Relaxed structures: P-6m2 LiPd(0001) on R-3m B(10-11)

13 cells of LiPd(0001) on 4 of B(10-11), with [7-5-20] along [1-210]; the film is strained by +2.2% and −1.6% in the plane and −0.1% along its normal. The learned potential PET-MAD placed the film on the substrate, for up to three pairs of terminations. DFT then relaxed up to 6 Å on each side of the interface, with the rest of the substrate held and the rest of the film rigid, and the same atoms of each slab alone.

The interface (192 B, 39 Li and 39 Pd atoms), relaxed in r2SCAN+rVV10:
270
Lattice="9.792 0 0 -4.896 8.805 0 0 0 40.32" pbc="T T F"
B 2.449 1.077 6.965
B 7.345 1.077 6.965
B 2.45 2.673 7.014
B 7.346 2.673 7.014
B 0.001 5.48 6.965
B 4.897 5.48 6.965
B 0.002 7.075 7.014
B 4.898 7.075 7.014
B -0.899 1.881 7.402
B 0.896 1.88 7.401
B 3.997 1.881 7.402
B 5.792 1.88 7.401
B -3.347 6.283 7.402
B -1.552 6.282 7.401
B 1.549 6.283 7.402
B 3.344 6.282 7.401
B 1.558 0.407 8.261
B 3.336 0.406 8.262
B 6.454 0.407 8.261
B 8.232 0.406 8.262
B -1.572 3.313 8.328
B 1.574 3.313 8.327
B 3.324 3.313 8.328
B 6.47 3.313 8.327
B -0.89 4.809 8.261
B 0.888 4.809 8.262
B 4.006 4.809 8.261
B 5.784 4.809 8.262
B -4.02 7.715 8.328
B -0.874 7.715 8.327
B 0.876 7.715 8.328
B 4.022 7.715 8.327
B -1.005 1.838 9.193
B 1.007 1.838 9.193
B 3.891 1.838 9.193
B 5.903 1.838 9.193
B -3.453 6.241 9.193
B -1.441 6.24 9.193
B 1.443 6.241 9.193
B 3.455 6.24 9.193
B 2.448 0.91 9.677
B 7.344 0.91 9.677
B 0 5.313 9.677
B 4.896 5.313 9.677
B 2.448 2.693 9.763
B 7.344 2.693 9.763
B 0 7.095 9.763
B 4.896 7.095 9.763
B 0.001 2.365 10.8
B 4.897 2.365 10.8
B -2.447 6.767 10.8
B 2.449 6.767 10.8
B 0 4.169 10.893
B 4.896 4.169 10.893
B -2.448 8.572 10.893
B 2.448 8.572 10.893
B -1.443 3.222 11.376
B 1.443 3.222 11.376
B 3.453 3.222 11.376
B 6.339 3.222 11.376
B -3.891 7.624 11.376
B -1.005 7.624 11.376
B 1.005 7.624 11.376
B 3.891 7.624 11.376
B -0.871 1.752 12.223
B 0.871 1.752 12.223
B 4.025 1.752 12.223
B 5.767 1.752 12.223
B -3.319 6.155 12.223
B -1.577 6.155 12.223
B 1.577 6.155 12.223
B 3.319 6.155 12.223
B 1.577 0.247 12.303
B 3.319 0.247 12.303
B 6.473 0.247 12.303
B 8.215 0.247 12.303
B -0.871 4.649 12.303
B 0.871 4.649 12.303
B 4.025 4.649 12.303
B 5.767 4.649 12.303
B -1.443 3.18 13.15
B 1.443 3.18 13.15
B 3.453 3.18 13.15
B 6.339 3.18 13.15
B -3.891 7.582 13.15
B -1.005 7.582 13.15
B 1.005 7.582 13.15
B 3.891 7.582 13.15
B 0 2.237 13.651
B 4.896 2.237 13.651
B 0 4.024 13.743
B 4.896 4.024 13.743
B -2.448 6.639 13.651
B 2.448 6.639 13.651
B -2.448 8.427 13.743
B 2.448 8.427 13.743
B 2.448 3.739 14.798
B 7.344 3.739 14.798
B 0 8.141 14.798
B 4.896 8.141 14.798
B 0 1.123 14.89
B 4.896 1.123 14.89
B -2.448 5.526 14.89
B 2.448 5.526 14.89
B 1.443 0.18 15.392
B 3.453 0.18 15.392
B 6.339 0.18 15.392
B 8.349 0.18 15.392
B -1.005 4.583 15.392
B 1.005 4.583 15.392
B 3.891 4.583 15.392
B 5.901 4.583 15.392
B -1.577 3.114 16.238
B 1.577 3.114 16.238
B 3.319 3.114 16.238
B 6.473 3.114 16.238
B -4.025 7.516 16.238
B -0.871 7.516 16.238
B 0.871 7.516 16.238
B 4.025 7.516 16.238
B -0.871 1.608 16.319
B 0.871 1.608 16.319
B 4.025 1.608 16.319
B 5.767 1.608 16.319
B -3.319 6.01 16.319
B -1.577 6.01 16.319
B 1.577 6.01 16.319
B 3.319 6.01 16.319
B 1.443 0.139 17.165
B 3.453 0.139 17.165
B 6.339 0.139 17.165
B 8.349 0.139 17.165
B -1.005 4.541 17.165
B 1.005 4.541 17.165
B 3.891 4.541 17.165
B 5.901 4.541 17.165
B 2.447 3.601 17.661
B 7.343 3.6 17.66
B 0.002 8.004 17.656
B 4.894 8.001 17.664
B -0.001 0.983 17.761
B 4.896 0.982 17.761
B -2.448 5.384 17.76
B 2.449 5.384 17.761
B 2.45 0.697 18.805
B 7.347 0.688 18.811
B 0.003 5.091 18.799
B 4.896 5.1 18.823
B 2.447 2.481 18.893
B 7.342 2.48 18.892
B 0.007 6.882 18.883
B 4.888 6.883 18.903
B 1.013 1.537 19.394
B 3.887 1.537 19.388
B 5.912 1.533 19.382
B 8.781 1.538 19.382
B -1.44 5.94 19.367
B 1.445 5.941 19.386
B 3.453 5.937 19.417
B 6.335 5.943 19.4
B -0.87 4.468 20.239
B 0.867 4.472 20.241
B 1.582 0.078 20.255
B 3.309 0.076 20.253
B 6.479 0.079 20.261
B 8.212 0.08 20.268
B -1.574 2.968 20.308
B 1.58 2.976 20.319
B 3.335 2.974 20.309
B 6.468 2.967 20.317
B 4.042 4.48 20.276
B 5.774 4.48 20.273
B -4.018 7.376 20.318
B -0.885 7.382 20.282
B 0.872 7.385 20.307
B 4.018 7.376 20.334
B 5.818 1.5 21.144
B 8.866 1.52 21.145
B -1.504 5.909 21.131
B 0.935 1.513 21.168
B 3.975 1.503 21.159
B 1.467 5.915 21.153
B 3.415 5.909 21.205
B 6.413 5.916 21.184
B -0.003 5.068 21.61
B 7.36 0.639 21.691
B 2.426 0.651 21.665
B 2.494 2.375 21.712
B 7.33 2.386 21.743
B 4.917 5.025 21.704
B -0.044 6.767 21.673
B 4.914 6.813 21.743
Pd 4.195 3.291 23.136
Pd 2.296 5.309 23.139
Pd -4.088 8.556 23.108
Pd 6.836 3.91 23.249
Pd -2.178 6.567 23.211
Pd 3.055 7.988 23.23
Pd 3.475 0.462 23.5
Pd 6.04 1.222 23.467
Pd -1 1.869 23.45
Pd 1.549 2.584 23.564
Pd -0.332 4.513 23.565
Pd 0.47 7.336 23.583
Pd 4.936 5.925 23.729
Li 9.108 0.252 25.358
Li 1.918 0.971 25.44
Li 7.243 2.401 25.411
Li 2.74 3.783 25.381
Li -2.004 5.142 25.429
Li -3.65 7.211 25.437
Li 4.51 1.713 25.484
Li 5.314 4.231 25.489
Li 0.783 5.687 25.496
Li 3.296 6.462 25.48
Li -1.094 7.74 25.509
Li 1.627 8.617 25.516
Li 0.015 2.978 25.618
Pd 3.458 0.501 27.531
Pd 6.086 1.203 27.542
Pd 8.725 1.832 27.538
Pd 1.586 2.534 27.523
Pd 4.205 3.215 27.541
Pd 6.853 3.89 27.532
Pd -0.32 4.575 27.523
Pd 2.329 5.238 27.529
Pd 4.971 5.923 27.454
Pd -2.189 6.6 27.54
Pd 0.462 7.281 27.509
Pd 3.091 7.955 27.535
Pd -4.076 8.636 27.524
Li 9.071 0.323 29.564
Li 1.915 1 29.564
Li 4.552 1.678 29.564
Li 7.188 2.355 29.564
Li 0.032 3.032 29.564
Li 2.668 3.71 29.564
Li 5.305 4.387 29.564
Li -1.851 5.064 29.564
Li 0.785 5.742 29.564
Li 3.422 6.419 29.564
Li -3.734 7.096 29.564
Li -1.098 7.774 29.564
Li 1.539 8.451 29.564
Pd 3.457 0.508 31.617
Pd 6.093 1.185 31.617
Pd 8.729 1.862 31.617
Pd 1.574 2.539 31.617
Pd 4.21 3.217 31.617
Pd 6.846 3.894 31.617
Pd -0.309 4.571 31.617
Pd 2.327 5.249 31.617
Pd 4.963 5.926 31.617
Pd -2.192 6.603 31.617
Pd 0.444 7.281 31.617
Pd 3.08 7.958 31.617
Pd -4.076 8.635 31.617
Li 9.062 0.327 33.518
Li 1.906 1.004 33.518
Li 4.543 1.681 33.518
Li 7.179 2.359 33.518
Li 0.023 3.036 33.518
Li 2.66 3.713 33.518
Li 5.296 4.391 33.518
Li -1.86 5.068 33.518
Li 0.777 5.745 33.518
Li 3.413 6.423 33.518
Li -3.743 7.1 33.518
Li -1.107 7.777 33.518
Li 1.53 8.454 33.518

The strained slab of P-6m2 LiPd(0001) alone (39 Li and 39 Pd atoms), relaxed in r2SCAN+rVV10:
78
Lattice="9.792 0 0 -4.896 8.805 0 0 0 23.04" pbc="T T F"
Pd 3.457 0.48 6.469
Pd 6.093 1.158 6.469
Pd 8.729 1.836 6.469
Pd 1.574 2.513 6.469
Pd 4.21 3.19 6.469
Pd 6.846 3.868 6.469
Pd -0.309 4.545 6.469
Pd 2.327 5.222 6.469
Pd 4.963 5.899 6.469
Pd -2.192 6.577 6.469
Pd 0.444 7.254 6.469
Pd 3.08 7.931 6.469
Pd -4.076 8.608 6.469
Li 9.062 0.289 8.447
Li 1.907 0.965 8.447
Li 4.543 1.644 8.448
Li 7.179 2.323 8.447
Li 0.025 2.998 8.448
Li 2.66 3.675 8.448
Li 5.296 4.355 8.449
Li -1.856 5.031 8.448
Li 0.779 5.708 8.448
Li 3.415 6.386 8.448
Li -3.74 7.063 8.448
Li -1.103 7.739 8.449
Li 1.531 8.418 8.448
Pd 3.456 0.475 10.559
Pd 6.092 1.152 10.559
Pd 8.728 1.829 10.559
Pd 1.573 2.506 10.559
Pd 4.209 3.184 10.559
Pd 6.846 3.861 10.559
Pd -0.31 4.539 10.558
Pd 2.326 5.216 10.559
Pd 4.962 5.894 10.56
Pd -2.193 6.571 10.559
Pd 0.443 7.248 10.559
Pd 3.079 7.925 10.559
Pd -4.077 8.603 10.559
Li 9.069 0.288 12.583
Li 1.913 0.965 12.583
Li 4.55 1.643 12.583
Li 7.186 2.32 12.583
Li 0.03 2.997 12.583
Li 2.667 3.675 12.583
Li 5.303 4.352 12.583
Li -1.853 5.029 12.583
Li 0.783 5.707 12.583
Li 3.42 6.384 12.583
Li -3.736 7.061 12.583
Li -1.1 7.738 12.583
Li 1.537 8.416 12.583
Pd 3.455 0.473 14.635
Pd 6.091 1.15 14.635
Pd 8.727 1.827 14.635
Pd 1.572 2.505 14.635
Pd 4.208 3.182 14.635
Pd 6.844 3.859 14.635
Pd -0.311 4.537 14.635
Pd 2.325 5.214 14.635
Pd 4.961 5.891 14.635
Pd -2.194 6.568 14.635
Pd 0.442 7.246 14.635
Pd 3.078 7.923 14.635
Pd -4.078 8.6 14.635
Li 9.06 0.292 16.537
Li 1.904 0.969 16.537
Li 4.541 1.646 16.537
Li 7.177 2.324 16.537
Li 0.021 3.001 16.537
Li 2.658 3.678 16.537
Li 5.294 4.356 16.537
Li -1.862 5.033 16.537
Li 0.775 5.71 16.537
Li 3.411 6.388 16.537
Li -3.745 7.065 16.537
Li -1.109 7.742 16.537
Li 1.528 8.419 16.537

The interface (192 B, 39 Li and 39 Pd atoms), relaxed in r2SCAN+rVV10:
270
Lattice="9.792 0 0 -4.896 8.805 0 0 0 40.32" pbc="T T F"
B 2.449 1.077 6.898
B 7.345 1.077 6.898
B 2.45 2.673 6.946
B 7.346 2.673 6.946
B 0.001 5.48 6.898
B 4.897 5.48 6.898
B 0.002 7.075 6.946
B 4.898 7.075 6.946
B -0.899 1.881 7.335
B 0.896 1.88 7.334
B 3.997 1.881 7.335
B 5.792 1.88 7.334
B -3.347 6.283 7.335
B -1.552 6.282 7.334
B 1.549 6.283 7.335
B 3.344 6.282 7.334
B 1.558 0.407 8.193
B 3.336 0.406 8.194
B 6.454 0.407 8.193
B 8.232 0.406 8.194
B -0.89 4.809 8.193
B 0.888 4.809 8.194
B 4.006 4.809 8.193
B 5.784 4.809 8.194
B -1.572 3.313 8.26
B 1.574 3.313 8.259
B 3.324 3.313 8.26
B 6.47 3.313 8.259
B -4.02 7.715 8.26
B -0.874 7.715 8.259
B 0.876 7.715 8.26
B 4.022 7.715 8.259
B -1.005 1.838 9.126
B 1.007 1.838 9.125
B 3.891 1.838 9.126
B 5.903 1.838 9.125
B -3.453 6.241 9.126
B -1.441 6.24 9.125
B 1.443 6.241 9.126
B 3.455 6.24 9.125
B 2.448 0.91 9.61
B 7.344 0.91 9.61
B 0 5.313 9.61
B 4.896 5.313 9.61
B 2.448 2.693 9.696
B 7.344 2.693 9.696
B 0 7.095 9.696
B 4.896 7.095 9.696
B 0.001 2.365 10.732
B 4.897 2.365 10.732
B -2.447 6.767 10.732
B 2.449 6.767 10.732
B 0 4.169 10.825
B 4.896 4.169 10.825
B -2.448 8.572 10.825
B 2.448 8.572 10.825
B -1.443 3.222 11.308
B 1.443 3.222 11.308
B 3.453 3.222 11.308
B 6.339 3.222 11.308
B -3.891 7.624 11.308
B -1.005 7.624 11.308
B 1.005 7.624 11.308
B 3.891 7.624 11.308
B 1.577 0.247 12.235
B 3.319 0.247 12.235
B 6.473 0.247 12.235
B 8.215 0.247 12.235
B -0.871 1.752 12.155
B 0.871 1.752 12.155
B 4.025 1.752 12.155
B 5.767 1.752 12.155
B -0.871 4.649 12.235
B 0.871 4.649 12.235
B 4.025 4.649 12.235
B 5.767 4.649 12.235
B -3.319 6.155 12.155
B -1.577 6.155 12.155
B 1.577 6.155 12.155
B 3.319 6.155 12.155
B -1.443 3.18 13.082
B 1.443 3.18 13.082
B 3.453 3.18 13.082
B 6.339 3.18 13.082
B -3.891 7.582 13.082
B -1.005 7.582 13.082
B 1.005 7.582 13.082
B 3.891 7.582 13.082
B 0 2.237 13.584
B 4.896 2.237 13.584
B -2.448 6.639 13.584
B 2.448 6.639 13.584
B 0 4.024 13.676
B 4.896 4.024 13.676
B -2.448 8.427 13.676
B 2.448 8.427 13.676
B 2.448 3.739 14.73
B 7.344 3.739 14.73
B 0 8.141 14.73
B 4.896 8.141 14.73
B 0 1.123 14.822
B 4.896 1.123 14.822
B -2.448 5.526 14.822
B 2.448 5.526 14.822
B 1.443 0.18 15.324
B 3.453 0.18 15.324
B 6.339 0.18 15.324
B 8.349 0.18 15.324
B -1.005 4.583 15.324
B 1.005 4.583 15.324
B 3.891 4.583 15.324
B 5.901 4.583 15.324
B -1.577 3.114 16.171
B 1.577 3.114 16.171
B 3.319 3.114 16.171
B 6.473 3.114 16.171
B -4.025 7.516 16.171
B -0.871 7.516 16.171
B 0.871 7.516 16.171
B 4.025 7.516 16.171
B -0.871 1.608 16.251
B 0.871 1.608 16.251
B 4.025 1.608 16.251
B 5.767 1.608 16.251
B -3.319 6.01 16.251
B -1.577 6.01 16.251
B 1.577 6.01 16.251
B 3.319 6.01 16.251
B 1.443 0.139 17.098
B 3.453 0.139 17.098
B 6.339 0.139 17.098
B 8.349 0.139 17.098
B -1.005 4.541 17.098
B 1.005 4.541 17.098
B 3.891 4.541 17.098
B 5.901 4.541 17.098
B 2.448 3.604 17.593
B 7.343 3.602 17.592
B 0.001 8.006 17.59
B 4.897 8.004 17.594
B 0.001 0.986 17.69
B 4.896 0.985 17.69
B -2.449 5.386 17.693
B 2.448 5.389 17.692
B 2.447 0.703 18.747
B 7.348 0.701 18.75
B 0 5.107 18.745
B 2.448 2.481 18.828
B 7.342 2.483 18.828
B 4.891 5.106 18.759
B 0.002 6.891 18.823
B 4.898 6.888 18.835
B 1.007 1.542 19.312
B 3.889 1.543 19.309
B 5.906 1.535 19.314
B 8.784 1.549 19.315
B -1.433 5.946 19.313
B 1.434 5.946 19.316
B 6.333 5.937 19.325
B 3.457 5.953 19.328
B 1.582 0.082 20.2
B 3.318 0.084 20.196
B 6.486 0.08 20.205
B 8.222 0.09 20.201
B 1.567 2.986 20.245
B 3.326 2.988 20.246
B 6.456 2.979 20.245
B -0.863 4.492 20.203
B 0.863 4.491 20.201
B 4.021 4.493 20.209
B 5.75 4.481 20.211
B -0.877 7.383 20.245
B -1.578 2.99 20.251
B -4.01 7.381 20.256
B 0.873 7.382 20.254
B 4.031 7.393 20.261
B 0.935 1.517 21.084
B 3.964 1.524 21.08
B 5.834 1.511 21.088
B 8.855 1.533 21.086
B -1.489 5.927 21.082
B 1.485 5.921 21.085
B 3.388 5.938 21.097
B 6.404 5.909 21.093
B 2.455 0.703 21.596
B 7.36 0.694 21.61
B 2.448 2.358 21.645
B 4.875 5.086 21.642
B 7.329 2.371 21.655
B 0.01 5.048 21.651
B -0.021 6.812 21.687
B 4.923 6.779 21.689
Li -1.969 4.308 22.582
Li 2.275 4.348 22.607
Li -2.344 7.488 22.593
Li 1.947 7.553 22.557
Li 4.695 8.802 22.748
Li 5.043 3.029 22.758
Li 0.101 2.91 22.947
Li 4.737 0.111 22.954
Li 6.004 5.647 23.505
Li 3.749 6.176 23.502
Li 2.393 1.473 23.645
Li 7.32 1.484 23.635
Li 0.003 5.891 23.625
Pd 4.081 3.197 25.314
Pd 6.738 3.83 25.267
Pd 2.991 7.959 25.281
Pd -4.142 8.576 25.311
Pd -0.44 4.457 25.45
Pd 2.186 5.232 25.351
Pd -2.237 6.563 25.356
Pd 3.373 0.406 25.481
Pd 5.936 1.183 25.498
Pd 8.699 1.805 25.503
Pd 1.464 2.579 25.48
Pd 0.384 7.327 25.456
Pd 4.869 5.887 25.603
Li 8.999 0.231 27.418
Li 1.781 0.978 27.43
Li 4.4 1.671 27.445
Li 7.111 2.337 27.45
Li 2.607 3.721 27.441
Li 5.224 4.279 27.441
Li -2 5.018 27.397
Li 0.638 5.709 27.428
Li 3.258 6.419 27.436
Li -0.057 3.009 27.511
Li -3.785 7.103 27.456
Li -1.161 7.727 27.486
Li 1.468 8.437 27.46
Pd 3.359 0.47 29.51
Pd 5.995 1.148 29.51
Pd 8.632 1.825 29.51
Pd 1.476 2.502 29.51
Pd 4.112 3.179 29.51
Pd 6.748 3.857 29.51
Pd -0.407 4.534 29.51
Pd 2.229 5.211 29.51
Pd 4.865 5.889 29.51
Pd -2.29 6.566 29.51
Pd 0.346 7.243 29.51
Pd 2.982 7.921 29.51
Pd -4.173 8.598 29.51
Li 8.964 0.274 31.592
Li 1.808 0.951 31.592
Li 4.445 1.628 31.592
Li 7.081 2.306 31.592
Li -0.074 2.983 31.592
Li 2.562 3.66 31.592
Li 5.198 4.338 31.592
Li -1.958 5.015 31.592
Li 0.679 5.692 31.592
Li 3.315 6.369 31.592
Li -3.841 7.047 31.592
Li -1.204 7.724 31.592
Li 1.432 8.401 31.592
Pd 3.351 0.465 33.567
Pd 5.987 1.142 33.567
Pd 8.624 1.819 33.567
Pd 1.468 2.496 33.567
Pd 4.104 3.174 33.567
Pd 6.741 3.851 33.567
Pd -0.415 4.528 33.567
Pd 2.221 5.206 33.567
Pd 4.858 5.883 33.567
Pd -2.298 6.56 33.567
Pd 0.338 7.238 33.567
Pd 2.975 7.915 33.567
Pd -4.181 8.592 33.567

The strained slab of P-6m2 LiPd(0001) alone (39 Li and 39 Pd atoms), relaxed in r2SCAN+rVV10:
78
Lattice="9.792 0 0 -4.896 8.805 0 0 0 23.04" pbc="T T F"
Li 7.536 0.635 6.435
Li 0.38 1.311 6.437
Li 3.016 1.989 6.435
Li 5.653 2.667 6.436
Li -1.502 3.343 6.437
Li 1.133 4.021 6.437
Li 3.77 4.699 6.434
Li 6.407 5.375 6.435
Li -0.749 6.052 6.437
Li 1.886 6.731 6.436
Li 4.523 7.408 6.435
Li -2.632 8.084 6.436
Li 0.003 8.762 6.436
Pd 3.366 0.467 8.372
Pd 6.003 1.144 8.372
Pd 8.639 1.821 8.373
Pd 1.483 2.498 8.373
Pd 4.119 3.176 8.372
Pd 6.756 3.853 8.373
Pd -0.4 4.53 8.373
Pd 2.237 5.208 8.372
Pd 4.873 5.885 8.372
Pd -2.283 6.562 8.373
Pd 0.353 7.24 8.373
Pd 2.99 7.917 8.372
Pd -4.166 8.594 8.373
Li 4.464 1.651 10.45
Li 2.581 3.683 10.45
Li 5.217 4.36 10.45
Li 3.335 6.392 10.45
Li -1.185 7.746 10.45
Li 1.451 8.424 10.45
Li 8.984 0.295 10.45
Li 1.828 0.973 10.45
Li 7.101 2.328 10.45
Li -0.055 3.005 10.45
Li -1.938 5.037 10.45
Li 0.699 5.715 10.45
Li -3.821 7.068 10.45
Pd 3.361 0.475 12.475
Pd 5.998 1.153 12.475
Pd 8.634 1.83 12.475
Pd 1.478 2.507 12.475
Pd 4.115 3.185 12.475
Pd 6.751 3.862 12.475
Pd -0.405 4.539 12.475
Pd 2.232 5.217 12.475
Pd 4.868 5.894 12.475
Pd -2.288 6.571 12.475
Pd 0.349 7.249 12.475
Pd 2.985 7.926 12.475
Pd -4.171 8.603 12.475
Li 8.967 0.279 14.557
Li 1.811 0.956 14.557
Li 4.447 1.633 14.557
Li 7.084 2.311 14.557
Li -0.072 2.988 14.557
Li 2.564 3.666 14.557
Li 5.2 4.343 14.557
Li -1.955 5.02 14.557
Li 0.681 5.697 14.557
Li 3.317 6.375 14.557
Li -3.838 7.052 14.557
Li -1.202 7.729 14.557
Li 1.434 8.407 14.557
Pd 3.354 0.47 16.532
Pd 5.99 1.147 16.532
Pd 8.626 1.824 16.532
Pd 1.471 2.502 16.532
Pd 4.107 3.179 16.532
Pd 6.743 3.856 16.532
Pd -0.413 4.534 16.532
Pd 2.224 5.211 16.532
Pd 4.86 5.888 16.532
Pd -2.296 6.566 16.532
Pd 0.341 7.243 16.532
Pd 2.977 7.92 16.532
Pd -4.179 8.598 16.532
